Relaxed point defects in Y4C7 (P21/c)

Each is one defect in a periodic cell, named by the atoms that it adds and removes. Nearby atoms may have rearranged, and its site needn't be the most stable one. Unless it was free, the lattice is the bulk crystal's, which may come from another functional.

B in place of one C atom (BC83Y48, charge -1), loosely relaxed in r2SCAN:
132
Lattice="11.1227 0 0.0024 0 12.6074 0 1.6116 0 13.6187" pbc="T T T"
Y 2.712 2.993 0.115
Y 6.421 2.986 0.111
Y 10.125 2.988 0.11
C 0.815 4.921 0.65
C 4.517 4.922 0.661
C 8.222 4.916 0.66
C 6.538 11.133 0.684
C 10.228 11.143 0.683
C 2.844 11.155 0.674
Y 0.887 0.174 1.468
Y 4.596 0.191 1.469
Y 8.317 0.178 1.474
Y 2.952 6.835 1.609
Y 6.692 6.797 1.607
Y 10.425 6.82 1.615
C 1.246 4.977 1.897
C 4.944 4.993 1.906
C 8.662 4.991 1.903
C 1.097 8.482 1.995
C 4.775 8.467 2.07
C 8.469 8.462 2.071
C 2.72 1.774 2.393
C 6.43 1.776 2.395
C 10.136 1.778 2.394
Y 2.755 10.12 2.855
Y 6.482 10.132 2.869
Y 10.212 10.092 2.903
C 1.711 5.228 3.111
C 5.42 5.241 3.119
C 9.127 5.243 3.116
C 4.328 8.214 3.31
C 8.017 8.21 3.309
B 0.705 8.18 3.354
C 2.042 1.913 3.5
C 5.752 1.91 3.503
C 9.457 1.911 3.501
C 8.368 11.544 3.699
C 0.954 11.577 3.698
C 4.658 11.554 3.695
Y 3.592 3.84 3.949
Y 7.296 3.839 3.951
Y 10.999 3.837 3.951
C 3.655 8.07 4.42
C 7.34 8.071 4.417
C 11.029 8.054 4.52
C 5.289 2.147 4.741
C 1.583 2.157 4.739
C 8.997 2.153 4.74
C 1.417 11.303 4.908
C 5.122 11.29 4.907
C 8.83 11.288 4.913
Y 3.362 0.491 5.189
Y 7.075 0.49 5.194
Y 10.777 0.495 5.195
Y 1.745 6.505 5.343
Y 5.472 6.489 5.343
Y 9.215 6.532 5.317
C 3.547 4.819 6.138
C 7.232 4.818 6.138
C 10.952 4.818 6.144
C 1.859 11.212 6.148
C 5.567 11.208 6.148
C 9.271 11.213 6.155
Y 3.648 9.284 6.705
Y 7.356 9.286 6.711
Y 11.066 9.285 6.68
Y 1.667 3.319 6.913
Y 5.376 3.319 6.914
Y 9.085 3.324 6.911
C 3.462 1.382 7.466
C 7.174 1.382 7.467
C 10.881 1.381 7.468
C 1.785 7.764 7.503
C 5.487 7.77 7.488
C 9.17 7.759 7.506
Y 3.549 6.117 8.271
Y 7.266 6.116 8.267
Y 10.96 6.112 8.283
Y 1.946 12.109 8.422
Y 5.657 12.11 8.418
Y 9.366 12.111 8.426
C 3.903 1.313 8.708
C 7.612 1.311 8.71
C 11.319 1.312 8.71
C 3.739 10.452 8.872
C 7.44 10.453 8.879
C 11.149 10.459 8.886
C 1.672 4.529 9.202
C 5.379 4.53 9.202
C 9.086 4.527 9.2
Y 1.725 8.772 9.674
Y 5.433 8.769 9.675
Y 9.14 8.769 9.679
C 4.374 1.059 9.92
C 8.078 1.055 9.924
C 11.787 1.058 9.924
C 3.278 10.703 10.108
C 6.982 10.698 10.117
C 10.687 10.699 10.124
C 4.706 4.396 10.312
C 8.414 4.396 10.311
C 12.12 4.394 10.313
C 3.601 7.358 10.495
C 7.312 7.361 10.503
C 11.02 7.356 10.497
Y 2.545 2.468 10.756
Y 6.253 2.473 10.756
Y 9.961 2.469 10.759
C 6.307 10.835 11.226
C 10.008 10.837 11.231
C 2.594 10.855 11.209
C 4.248 4.15 11.551
C 7.958 4.15 11.55
C 11.663 4.15 11.552
C 4.079 7.62 11.703
C 7.78 7.62 11.715
C 11.486 7.62 11.71
Y 2.322 5.811 12.007
Y 6.032 5.811 12.021
Y 9.736 5.81 12.016
Y 4.426 12.417 12.158
Y 8.138 12.42 12.158
Y 11.85 12.417 12.154
C 2.491 1.485 12.943
C 6.198 1.48 12.936
C 9.904 1.477 12.94
C 4.534 7.707 12.937
C 8.216 7.693 12.959
C 11.922 7.697 12.952
Y 2.612 9.612 13.512
Y 6.315 9.625 13.514
Y 10.03 9.617 13.523

B in place of one C atom (BC83Y48, charge +1, atomic moments summing to 1.2 μB), loosely relaxed in r2SCAN:
132
Lattice="11.1227 0 0.0024 0 12.6074 0 1.6116 0 13.6187" pbc="T T T"
Y 2.707 2.992 0.106
Y 6.323 3.068 0.124
Y 10.208 3.051 0.137
C 4.509 4.905 0.65
C 0.811 4.905 0.658
C 8.212 4.887 0.66
C 2.833 11.137 0.68
C 6.545 11.144 0.685
C 10.246 11.126 0.695
Y 0.887 0.185 1.478
Y 4.613 0.187 1.471
Y 8.316 0.137 1.563
Y 2.996 6.802 1.604
Y 6.708 6.803 1.604
Y 10.413 6.803 1.613
C 1.247 4.984 1.905
C 4.946 4.99 1.896
C 8.66 4.978 1.9
C 1.076 8.458 2.075
C 4.777 8.457 2.066
C 8.491 8.457 2.072
C 2.718 1.778 2.388
C 6.43 1.779 2.39
C 10.144 1.781 2.394
Y 2.777 10.141 2.87
Y 6.471 10.115 2.884
Y 10.201 10.118 2.885
C 1.706 5.25 3.114
C 9.126 5.246 3.109
C 5.411 5.251 3.105
C 0.623 8.208 3.314
C 4.321 8.212 3.306
C 8.034 8.21 3.309
C 2.04 1.911 3.495
C 5.746 1.914 3.495
C 9.458 1.914 3.497
C 8.363 11.533 3.718
C 0.949 11.556 3.7
C 4.66 11.556 3.699
Y 3.586 3.836 3.943
Y 7.295 3.835 3.938
Y 11.002 3.839 3.951
C 3.648 8.077 4.415
C 7.353 8.074 4.416
C 11.066 8.072 4.423
C 1.582 2.156 4.735
C 5.287 2.157 4.733
C 8.993 2.155 4.734
C 1.413 11.293 4.913
C 5.121 11.291 4.913
C 8.833 11.281 4.933
Y 3.362 0.493 5.193
Y 7.063 0.493 5.196
Y 10.782 0.497 5.197
Y 1.774 6.495 5.341
Y 5.473 6.498 5.343
Y 9.179 6.496 5.341
C 3.537 4.834 6.13
C 7.243 4.84 6.119
C 10.956 4.841 6.129
C 1.85 11.219 6.155
C 5.565 11.209 6.153
C 9.281 11.212 6.167
Y 3.652 9.287 6.704
Y 7.359 9.289 6.704
Y 11.073 9.289 6.714
Y 1.665 3.314 6.91
Y 5.373 3.32 6.909
Y 9.069 3.331 6.891
C 3.466 1.389 7.468
C 7.162 1.398 7.457
C 10.854 1.416 7.485
C 1.776 7.766 7.493
C 5.486 7.772 7.487
C 9.19 7.776 7.488
Y 3.557 6.115 8.274
Y 7.255 6.116 8.269
Y 10.957 6.116 8.278
Y 1.97 12.1 8.421
Y 5.665 12.115 8.42
Y 9.374 12.112 8.437
C 3.908 1.314 8.709
C 7.611 1.318 8.693
C 11.341 1.296 8.706
C 3.744 10.448 8.884
C 11.155 10.449 8.894
C 7.446 10.451 8.88
C 1.654 4.511 9.194
C 5.376 4.532 9.199
C 9.058 4.537 9.189
Y 1.733 8.765 9.68
Y 5.438 8.767 9.672
Y 9.149 8.769 9.68
C 11.806 1.035 9.919
C 4.375 1.052 9.923
C 8.078 1.055 9.907
C 3.288 10.689 10.122
C 6.985 10.696 10.113
C 10.693 10.703 10.128
C 4.699 4.394 10.307
C 8.379 4.429 10.307
C 12.123 4.398 10.32
Y 9.977 2.569 10.533
C 3.615 7.358 10.502
C 7.316 7.372 10.504
C 11.027 7.358 10.509
Y 2.547 2.472 10.744
Y 6.259 2.479 10.737
C 2.611 10.828 11.231
C 6.305 10.836 11.223
C 10.009 10.862 11.232
C 4.243 4.149 11.546
C 7.943 4.172 11.546
C 11.671 4.153 11.562
C 4.074 7.624 11.715
C 7.784 7.625 11.717
C 11.491 7.62 11.722
Y 2.329 5.822 12.017
Y 6.017 5.825 11.996
Y 9.743 5.807 12.025
Y 4.434 12.407 12.149
Y 8.085 12.383 12.11
Y 11.908 12.373 12.134
C 2.479 1.482 12.941
C 6.212 1.477 12.933
B 9.912 1.505 12.893
C 4.501 7.691 12.963
C 8.219 7.694 12.962
C 11.925 7.693 12.967
Y 2.619 9.61 13.52
Y 6.315 9.614 13.515
Y 10.028 9.627 13.513

B in place of one C atom (BC83Y48, charge +3), relaxed in r2SCAN:
132
Lattice="11.1227 0 0.0024 0 12.6074 0 1.6116 0 13.6187" pbc="T T T"
Y 2.667 2.988 0.098
Y 6.308 3.009 0.133
Y 10.188 3.017 0.123
C 4.492 4.862 0.638
C 8.181 4.835 0.665
C 0.794 4.86 0.689
C 2.861 11.107 0.692
C 10.226 11.073 0.733
Y 0.862 0.167 1.496
Y 4.479 0.239 1.525
Y 2.992 6.758 1.62
Y 6.692 6.777 1.593
Y 10.418 6.758 1.656
Y 8.378 0.117 1.806
C 8.639 4.943 1.901
C 1.242 4.956 1.93
C 4.928 4.957 1.884
C 1.081 8.424 2.099
C 4.768 8.435 2.053
C 8.467 8.427 2.08
C 6.402 1.713 2.401
C 2.686 1.761 2.39
C 10.136 1.753 2.406
Y 2.761 10.12 2.895
Y 10.182 10.064 2.938
C 1.694 5.241 3.135
C 5.38 5.235 3.095
C 9.108 5.217 3.108
Y 6.414 9.974 3.13
C 0.626 8.179 3.337
C 4.311 8.196 3.297
C 8.042 8.152 3.32
C 2.007 1.893 3.5
C 5.724 1.874 3.511
C 9.454 1.893 3.516
C 0.926 11.533 3.723
C 4.636 11.557 3.709
C 8.315 11.422 3.824
Y 3.569 3.814 3.944
Y 7.26 3.818 3.924
Y 10.987 3.827 3.948
C 3.658 8.093 4.421
C 7.356 8.057 4.436
C 11.056 8.055 4.441
C 1.549 2.132 4.735
C 5.267 2.132 4.741
C 8.965 2.122 4.737
C 1.393 11.272 4.937
C 5.081 11.294 4.93
C 8.821 11.223 5.034
Y 3.323 0.486 5.219
Y 7.038 0.466 5.235
Y 10.765 0.476 5.241
Y 5.451 6.475 5.335
Y 9.165 6.485 5.339
Y 1.748 6.477 5.36
C 3.515 4.819 6.128
C 7.207 4.826 6.1
C 10.925 4.83 6.116
C 1.829 11.208 6.181
C 5.561 11.164 6.153
C 9.297 11.207 6.253
Y 3.645 9.266 6.727
Y 7.365 9.271 6.741
Y 11.065 9.274 6.747
Y 1.627 3.294 6.906
Y 5.333 3.303 6.909
Y 9.017 3.35 6.86
C 3.459 1.363 7.477
C 7.131 1.407 7.487
C 10.796 1.475 7.53
C 1.765 7.749 7.514
C 5.459 7.764 7.497
C 9.174 7.773 7.499
Y 3.529 6.09 8.27
Y 7.21 6.125 8.256
Y 10.927 6.106 8.265
Y 5.665 12.09 8.441
Y 2.009 12.034 8.455
Y 9.404 12.09 8.502
C 11.387 1.225 8.687
C 3.902 1.286 8.715
C 7.622 1.316 8.703
C 3.757 10.408 8.925
C 7.437 10.433 8.929
C 11.149 10.397 8.957
C 8.973 4.628 9.138
C 1.579 4.429 9.153
C 5.339 4.51 9.196
Y 1.727 8.73 9.707
Y 5.429 8.741 9.685
Y 9.134 8.742 9.701
C 4.366 1.017 9.93
C 11.834 0.955 9.9
C 8.101 1.059 9.918
Y 10.11 2.757 10.131
C 3.292 10.644 10.165
C 6.986 10.661 10.167
C 10.683 10.652 10.188
C 4.665 4.371 10.305
C 12.142 4.402 10.334
C 8.33 4.454 10.279
C 3.614 7.308 10.527
C 7.294 7.348 10.527
C 11.021 7.32 10.545
Y 2.537 2.434 10.747
Y 6.244 2.471 10.702
C 2.603 10.788 11.264
C 6.333 10.785 11.298
C 9.983 10.823 11.283
C 4.223 4.118 11.547
C 7.917 4.169 11.512
C 11.699 4.174 11.577
C 4.065 7.601 11.73
C 7.772 7.609 11.731
C 11.488 7.579 11.75
Y 5.996 5.792 11.99
Y 9.725 5.762 12.041
Y 8.066 12.461 12.013
Y 2.334 5.798 12.076
Y 4.427 12.382 12.156
Y 11.844 12.368 12.171
B 9.91 1.859 12.276
C 6.224 1.431 12.931
C 2.446 1.452 12.958
C 4.499 7.688 12.981
C 8.235 7.712 12.967
C 11.932 7.673 12.999
C 9.822 1.049 13.361
Y 6.189 9.488 13.49
Y 10.18 9.46 13.484
Y 2.611 9.576 13.549

B in place of one C atom (BC83Y48, atomic moments summing to 0.7 μB), loosely relaxed in r2SCAN:
132
Lattice="11.1227 0 0.0024 0 12.6074 0 1.6116 0 13.6187" pbc="T T T"
Y 2.698 2.982 0.107
Y 10.141 3.033 0.132
Y 6.36 3.063 0.13
C 0.807 4.915 0.663
C 4.508 4.931 0.655
C 8.223 4.947 0.664
C 2.837 11.136 0.678
C 6.541 11.145 0.684
C 10.262 11.112 0.69
Y 0.886 0.188 1.465
Y 4.614 0.192 1.462
Y 8.312 0.164 1.542
Y 2.992 6.805 1.607
Y 6.697 6.809 1.604
Y 10.406 6.801 1.61
C 1.245 4.989 1.907
C 4.944 4.998 1.901
C 8.656 5 1.909
C 1.074 8.457 2.077
C 4.774 8.462 2.069
C 8.484 8.459 2.076
C 2.72 1.776 2.391
C 6.415 1.783 2.402
C 10.15 1.775 2.403
Y 2.78 10.145 2.866
Y 6.477 10.131 2.873
Y 10.198 10.13 2.874
C 1.711 5.246 3.118
C 5.414 5.248 3.113
C 9.126 5.243 3.123
C 0.618 8.207 3.314
C 4.32 8.214 3.308
C 8.028 8.21 3.313
C 2.042 1.91 3.498
C 5.738 1.915 3.51
C 9.461 1.909 3.504
C 8.364 11.54 3.712
C 0.95 11.556 3.694
C 4.66 11.557 3.698
Y 3.589 3.834 3.944
Y 7.294 3.833 3.944
Y 11.003 3.835 3.946
C 3.646 8.076 4.418
C 7.35 8.076 4.421
C 11.063 8.071 4.424
C 1.583 2.154 4.738
C 8.995 2.154 4.741
C 5.283 2.155 4.75
C 1.415 11.292 4.907
C 5.123 11.292 4.911
C 8.834 11.285 4.925
Y 3.365 0.494 5.193
Y 7.069 0.493 5.193
Y 10.784 0.495 5.193
Y 1.773 6.49 5.343
Y 5.474 6.497 5.345
Y 9.176 6.492 5.343
C 3.539 4.837 6.13
C 7.241 4.835 6.126
C 10.957 4.839 6.13
C 1.856 11.213 6.148
C 5.567 11.21 6.151
C 9.279 11.214 6.163
Y 3.652 9.286 6.703
Y 7.362 9.287 6.708
Y 11.066 9.291 6.709
Y 1.665 3.313 6.911
Y 5.368 3.315 6.914
Y 9.08 3.323 6.903
C 3.464 1.391 7.468
C 7.163 1.4 7.454
C 10.864 1.401 7.467
C 1.776 7.768 7.49
C 5.484 7.771 7.489
C 9.195 7.77 7.485
Y 3.55 6.116 8.275
Y 7.257 6.118 8.27
Y 10.957 6.108 8.278
Y 1.964 12.103 8.413
Y 5.669 12.114 8.419
Y 9.376 12.109 8.426
C 3.908 1.314 8.708
C 7.61 1.318 8.691
C 11.336 1.302 8.697
C 11.159 10.447 8.878
C 3.744 10.453 8.873
C 7.447 10.451 8.875
C 1.658 4.515 9.191
C 5.376 4.532 9.2
C 9.065 4.535 9.186
Y 1.732 8.766 9.678
Y 5.436 8.775 9.671
Y 9.145 8.767 9.674
C 11.807 1.041 9.906
C 4.377 1.053 9.92
C 8.075 1.053 9.904
C 3.291 10.688 10.115
C 6.99 10.696 10.113
C 10.697 10.684 10.117
C 4.701 4.393 10.309
C 8.384 4.423 10.303
C 12.126 4.396 10.317
C 3.613 7.358 10.501
C 7.312 7.372 10.502
C 11.028 7.356 10.503
Y 9.97 2.538 10.6
Y 2.545 2.465 10.752
Y 6.26 2.474 10.753
C 2.622 10.813 11.23
C 6.314 10.835 11.223
C 10.015 10.811 11.223
C 4.244 4.149 11.547
C 7.933 4.179 11.54
C 11.672 4.152 11.556
C 4.072 7.622 11.715
C 7.781 7.626 11.715
C 11.49 7.618 11.717
Y 2.326 5.815 12.019
Y 6.019 5.824 12.002
Y 9.739 5.809 12.018
Y 8.129 12.402 12.114
Y 11.881 12.371 12.119
Y 4.438 12.418 12.152
C 2.493 1.472 12.934
C 6.207 1.486 12.942
B 9.919 1.488 12.918
C 4.501 7.693 12.962
C 8.216 7.698 12.959
C 11.924 7.693 12.961
Y 2.614 9.613 13.52
Y 6.318 9.626 13.516
Y 10.028 9.628 13.521

One Y vacancy (C84Y47, net moment 1 μB), relaxed in r2SCAN:
131
Lattice="11.1227 0 0.0024 0 12.6074 0 12.7343 12.6074 13.6211" pbc="T T T"
Y 2.724 3.006 0.094
Y 6.326 3.077 0.1
Y 10.245 3.106 0.134
C 0.852 4.927 0.694
C 4.521 4.898 0.679
C 8.224 4.852 0.668
C 2.827 11.133 0.687
C 6.553 11.154 0.685
C 10.215 11.173 0.684
Y 4.586 12.811 1.491
Y 11.992 12.822 1.478
Y 2.995 6.793 1.623
Y 6.723 6.778 1.596
Y 10.417 6.802 1.626
Y 8.335 12.732 1.587
C 4.96 4.987 1.925
C 8.667 4.963 1.908
C 12.387 4.993 1.95
C 4.778 8.448 2.078
C 8.488 8.452 2.076
C 12.193 8.464 2.089
C 2.716 14.396 2.395
C 6.435 14.409 2.366
C 10.127 14.406 2.413
Y 2.771 10.146 2.874
Y 6.479 10.103 2.878
Y 10.208 10.124 2.877
C 5.427 5.252 3.13
C 9.128 5.25 3.117
C 12.837 5.256 3.16
C 4.321 8.211 3.319
C 8.037 8.204 3.316
C 11.745 8.211 3.33
C 5.775 14.529 3.489
C 9.473 14.521 3.538
C 13.181 14.53 3.517
C 8.385 11.508 3.706
C 4.68 11.555 3.683
C 12.065 11.563 3.683
Y 7.319 3.828 3.993
Y 11.009 3.84 3.992
Y 14.726 3.84 3.985
C 7.368 8.081 4.429
C 11.071 8.079 4.438
C 14.774 8.078 4.431
C 5.322 14.762 4.732
C 9.024 14.766 4.78
C 12.739 14.778 4.76
C 5.118 11.289 4.902
C 8.856 11.286 4.932
C 12.53 11.306 4.894
Y 7.096 13.053 5.15
Y 14.52 13.111 5.225
Y 10.824 13.129 5.266
Y 5.483 6.497 5.378
Y 9.186 6.499 5.379
Y 12.889 6.494 5.391
C 12.958 11.236 6.139
C 16.654 11.236 6.155
C 9.223 11.302 6.193
C 7.251 17.439 6.17
C 10.955 17.448 6.165
C 14.678 17.449 6.164
Y 7.349 9.309 6.721
Y 11.054 9.31 6.727
Y 14.753 9.299 6.722
Y 9.133 15.939 7.009
Y 12.782 15.914 6.973
Y 16.511 15.941 6.952
C 7.288 13.866 7.417
C 9.191 7.827 7.492
C 12.9 7.815 7.508
C 16.616 7.821 7.496
C 10.887 14.011 7.499
C 14.653 13.985 7.482
Y 10.949 18.725 8.334
Y 14.654 18.722 8.32
Y 18.382 18.728 8.33
Y 16.68 12.093 8.4
Y 9.316 12.246 8.423
Y 13.015 12.151 8.395
C 15.041 13.945 8.747
C 18.408 14.153 8.661
C 11.317 13.964 8.769
C 11.086 10.499 8.893
C 14.812 10.474 8.898
C 18.538 10.529 8.903
C 12.795 17.193 9.24
C 16.508 17.176 9.203
C 9.106 17.263 9.258
Y 9.127 21.419 9.68
Y 12.827 21.414 9.692
Y 16.55 21.404 9.68
C 11.817 13.664 9.928
C 15.503 13.704 9.958
C 14.359 10.738 10.129
C 18.064 10.749 10.133
C 10.632 10.76 10.123
C 15.852 17.009 10.32
C 19.572 16.967 10.343
C 12.142 17.062 10.375
C 11.004 20.015 10.532
C 14.737 20.022 10.526
C 18.418 20.029 10.521
Y 13.623 15.129 10.75
Y 17.488 15.125 10.715
C 13.69 10.875 11.242
C 21.084 10.898 11.241
C 17.378 10.809 11.25
C 15.415 16.746 11.555
C 11.787 16.819 11.628
C 19.016 16.825 11.561
C 11.481 20.247 11.743
C 18.92 20.241 11.728
C 15.207 20.271 11.737
C 20.582 14.132 11.974
Y 20.911 18.315 11.957
Y 17.178 18.441 12.012
Y 13.504 18.466 12.039
Y 11.86 12.434 12.096
Y 19.115 12.251 12.225
Y 15.54 12.449 12.153
C 17.359 14.04 12.939
C 13.582 14.112 12.958
C 15.62 20.314 12.99
C 19.361 20.274 12.968
C 23.064 20.318 12.981
C 21.134 14.106 13.111
Y 13.726 22.237 13.522
Y 17.386 22.18 13.532
Y 21.161 22.207 13.512

One interstitial He atom (C56HeY32), relaxed in r2SCAN with the lattice free:
89
Lattice="-7.4239 -0.0058 -0.0028 -0.01 -12.6347 0.0013 -2.1161 -25.2723 13.6243" pbc="T T T"
Y -4.72 -9.634 0.093
Y -1.007 -9.63 0.093
C -6.628 -7.708 0.644
C -2.913 -7.702 0.636
C -4.587 -1.469 0.66
C -0.874 -1.471 0.666
Y -6.543 -12.443 1.452
Y -2.829 -12.436 1.451
Y -4.433 -5.822 1.596
Y -0.733 -5.826 1.604
C -6.184 -7.639 1.884
C -2.479 -7.641 1.88
C -2.651 -4.148 2.031
C -6.354 -4.155 2.06
C -4.708 -10.864 2.383
C -0.997 -10.861 2.383
Y -4.632 -15.099 2.812
Y -0.939 -15.111 2.841
C -5.712 -7.392 3.095
C -2.012 -7.394 3.093
C -6.864 -17.089 3.27
C -3.094 -17.05 3.275
C -5.382 -10.726 3.492
C -1.664 -10.723 3.495
C -6.476 -13.715 3.686
C -2.766 -13.696 3.688
Y -7.544 -8.802 3.928
Y -3.832 -8.802 3.931
C -7.588 -17.299 4.332
C -3.748 -17.221 4.385
C -5.835 -10.472 4.728
C -2.114 -10.465 4.733
C -2.302 -13.952 4.9
C -6.001 -13.869 4.909
He -5.711 -16.09 5.155
Y -7.757 -12.141 5.207
Y -4.037 -12.119 5.2
Y -5.672 -18.807 5.328
Y -1.959 -18.777 5.329
C -7.606 -20.435 6.119
C -3.913 -20.437 6.121
C -1.869 -14.026 6.146
C -5.601 -13.876 6.162
Y -7.524 -15.972 6.708
Y -3.758 -15.958 6.707
Y -5.774 -21.953 6.908
Y -2.06 -21.947 6.909
C -7.699 -23.862 7.476
C -3.959 -23.853 7.473
C -5.663 -17.487 7.485
C -1.945 -17.455 7.481
Y -7.596 -19.146 8.268
Y -3.896 -19.143 8.27
Y -1.779 -25.762 8.42
Y -5.482 -25.747 8.426
C -7.249 -23.948 8.711
C -3.524 -23.942 8.714
C -7.426 -27.438 8.867
C -3.709 -27.433 8.871
C -5.768 -20.725 9.197
C -2.057 -20.716 9.195
Y -5.723 -29.114 9.66
Y -2.011 -29.11 9.68
C -6.779 -24.208 9.921
C -3.068 -24.215 9.926
C -7.879 -27.191 10.105
C -4.167 -27.186 10.109
C -6.445 -20.869 10.302
C -2.731 -20.862 10.302
C -7.548 -30.533 10.494
C -3.84 -30.531 10.496
Y -8.608 -22.796 10.745
Y -4.894 -22.793 10.748
C -8.551 -27.045 11.213
C -4.841 -27.039 11.215
C -6.913 -33.75 11.54
C -3.197 -33.746 11.54
C -7.084 -30.273 11.706
C -3.372 -30.27 11.708
Y -8.84 -32.084 11.998
Y -5.13 -32.082 11.993
Y -6.719 -25.455 12.141
Y -3.006 -25.454 12.145
C -8.672 -36.429 12.933
C -4.96 -36.426 12.934
C -6.645 -30.196 12.947
C -2.925 -30.186 12.944
Y -8.547 -28.27 13.502
Y -4.83 -28.266 13.495

One interstitial H atom (C56HY32), relaxed in r2SCAN with the lattice free:
89
Lattice="-7.4218 0.002 -0.0049 0.0033 -12.6096 -0.0197 -2.0852 -25.1972 13.5765" pbc="T T T"
Y -4.702 -9.606 0.074
Y -0.992 -9.609 0.079
C -6.601 -7.675 0.625
C -2.891 -7.677 0.636
C -4.594 -1.466 0.669
C -0.882 -1.472 0.67
Y -6.529 -12.412 1.433
Y -2.823 -12.412 1.432
Y -4.435 -5.805 1.567
Y -0.727 -5.804 1.565
C -6.174 -7.616 1.87
C -2.46 -7.61 1.881
C -6.365 -4.15 2.055
C -2.657 -4.148 2.068
C -4.695 -10.828 2.36
C -0.987 -10.837 2.364
Y -4.65 -15.079 2.83
Y -0.933 -15.079 2.827
C -5.705 -7.363 3.083
C -1.992 -7.351 3.092
C -6.804 -16.995 3.28
C -3.107 -16.997 3.291
C -5.366 -10.696 3.471
C -1.658 -10.7 3.474
C -6.471 -13.659 3.664
C -2.757 -13.661 3.671
Y -7.535 -8.781 3.906
Y -3.811 -8.782 3.909
C -7.444 -17.095 4.414
C -3.764 -17.099 4.416
C -5.819 -10.447 4.71
C -2.106 -10.446 4.714
C -6.001 -13.913 4.872
C -2.288 -13.907 4.877
Y -5.654 -18.802 5.249
Y -7.737 -12.096 5.176
Y -4.034 -12.099 5.181
Y -1.933 -18.71 5.287
C -7.563 -20.358 6.066
C -3.865 -20.359 6.074
C -5.56 -13.986 6.115
C -1.853 -13.975 6.127
H -5.584 -16.942 6.473
Y -7.541 -15.848 6.666
Y -3.649 -15.818 6.658
Y -5.744 -21.893 6.869
Y -2.028 -21.889 6.866
C -7.638 -23.806 7.418
C -3.929 -23.809 7.422
C -1.924 -17.396 7.444
C -5.658 -17.438 7.48
Y -7.586 -19.082 8.214
Y -3.829 -19.092 8.223
Y -5.468 -25.677 8.354
Y -1.75 -25.662 8.378
C -7.207 -23.871 8.664
C -3.502 -23.872 8.669
C -7.392 -27.339 8.823
C -3.678 -27.335 8.826
C -2.023 -20.671 9.145
C -5.737 -20.649 9.139
Y -5.677 -28.988 9.638
Y -1.966 -29.017 9.623
C -6.749 -24.131 9.877
C -3.038 -24.126 9.881
C -7.846 -27.093 10.063
C -4.131 -27.088 10.065
C -6.405 -20.784 10.252
C -2.695 -20.793 10.258
C -7.494 -30.436 10.411
C -3.805 -30.434 10.414
Y -8.572 -22.712 10.706
Y -4.864 -22.712 10.707
C -8.52 -26.962 11.17
C -4.807 -26.973 11.175
C -6.855 -33.645 11.47
C -3.147 -33.644 11.476
C -7.04 -30.176 11.629
C -3.339 -30.178 11.628
Y -8.78 -31.982 11.936
Y -5.071 -31.984 11.943
Y -6.691 -25.372 12.103
Y -2.98 -25.372 12.107
C -8.625 -36.324 12.866
C -4.913 -36.326 12.867
C -6.621 -30.109 12.878
C -2.913 -30.116 12.876
Y -8.518 -28.177 13.454
Y -4.807 -28.18 13.465

One interstitial N atom (C56NY32), relaxed in r2SCAN with the lattice free:
89
Lattice="-7.4307 -0.0252 0.0145 -0.0429 -12.6306 0.0317 -2.2155 -25.3022 13.6898" pbc="T T T"
Y -4.759 -9.665 0.129
Y -1.039 -9.654 0.139
C -6.654 -7.746 0.708
C -2.957 -7.738 0.683
C -4.612 -1.511 0.665
C -0.883 -1.493 0.66
Y -6.589 -12.481 1.481
Y -2.874 -12.464 1.475
Y -4.463 -5.846 1.643
Y -0.75 -5.838 1.621
C -2.515 -7.651 1.921
C -6.227 -7.658 1.955
C -2.645 -4.167 2.043
C -6.4 -4.184 2.101
C -4.753 -10.881 2.41
C -1.037 -10.887 2.411
Y -4.7 -15.135 2.877
Y -0.984 -15.113 2.862
C -2.055 -7.382 3.133
C -5.777 -7.379 3.167
C -3.135 -17.049 3.312
C -6.881 -17.062 3.375
C -5.428 -10.738 3.516
C -1.719 -10.736 3.513
C -6.521 -13.717 3.707
C -2.817 -13.712 3.726
Y -7.61 -8.817 3.988
Y -3.893 -8.799 3.961
C -3.81 -17.191 4.418
C -7.53 -17.196 4.502
C -2.186 -10.49 4.746
C -5.879 -10.491 4.756
C -6.055 -13.961 4.919
C -2.311 -13.941 4.922
Y -7.794 -12.154 5.222
Y -4.102 -12.143 5.215
Y -5.74 -18.789 5.426
Y -2.046 -18.781 5.397
C -7.764 -20.532 6.196
C -4.013 -20.417 6.192
C -5.625 -14.009 6.165
C -1.824 -14.012 6.151
Y -3.675 -15.812 6.631
Y -7.573 -15.954 6.727
Y -5.881 -21.979 6.97
Y -2.153 -21.991 6.953
C -5.324 -17.153 7.341
C -7.76 -23.902 7.531
C -4.049 -23.912 7.523
C -1.99 -17.488 7.522
N -6.2 -18.023 7.748
Y -3.982 -19.229 8.336
Y -7.827 -19.311 8.415
Y -5.575 -25.788 8.469
Y -1.844 -25.76 8.485
C -7.335 -23.988 8.776
C -3.627 -23.98 8.77
C -7.513 -27.49 8.93
C -3.765 -27.395 8.946
C -5.868 -20.812 9.27
C -2.244 -20.831 9.256
Y -5.802 -29.135 9.697
Y -2.127 -29.129 9.736
C -6.89 -24.271 9.99
C -3.172 -24.244 9.985
C -7.972 -27.254 10.172
C -4.267 -27.221 10.174
C -6.544 -20.929 10.379
C -2.869 -20.923 10.398
C -7.695 -30.554 10.621
C -3.976 -30.563 10.553
Y -8.72 -22.856 10.827
Y -5.001 -22.845 10.825
C -8.649 -27.109 11.275
C -4.95 -27.126 11.291
C -7.047 -33.802 11.649
C -3.335 -33.777 11.675
C -7.208 -30.308 11.823
C -3.505 -30.32 11.768
Y -8.949 -32.135 12.144
Y -5.261 -32.119 12.11
Y -6.823 -25.523 12.209
Y -3.121 -25.514 12.198
C -8.818 -36.491 13.035
C -5.1 -36.487 13.034
C -3.076 -30.261 13.015
C -6.788 -30.28 13.079
Y -8.662 -28.342 13.583
Y -4.961 -28.335 13.552
